Relaxed crystal structures

Al2Te3 (P21/c), relaxed in r2SCAN+rVV10:
{"group": "P2_1/c", "cell": {"a": 7.205, "b": 12.895, "c": 14.312, "beta": 89.93}, "sites": [["Al", "4e", 0.0695, 0.0698, 0.316], ["Al", "4e", 0.0811, 0.7487, 0.8108], ["Al", "4e", 0.4206, 0.0907, 0.6959], ["Al", "4e", 0.4299, 0.0926, 0.1762], ["Te", "4e", 0.0737, 0.076, 0.129], ["Te", "4e", 0.0805, 0.7415, 0.1329], ["Te", "4e", 0.0942, 0.0926, 0.6061], ["Te", "4e", 0.4101, 0.7419, 0.8973], ["Te", "4e", 0.4162, 0.0784, 0.874], ["Te", "4e", 0.4257, 0.0854, 0.363]]}
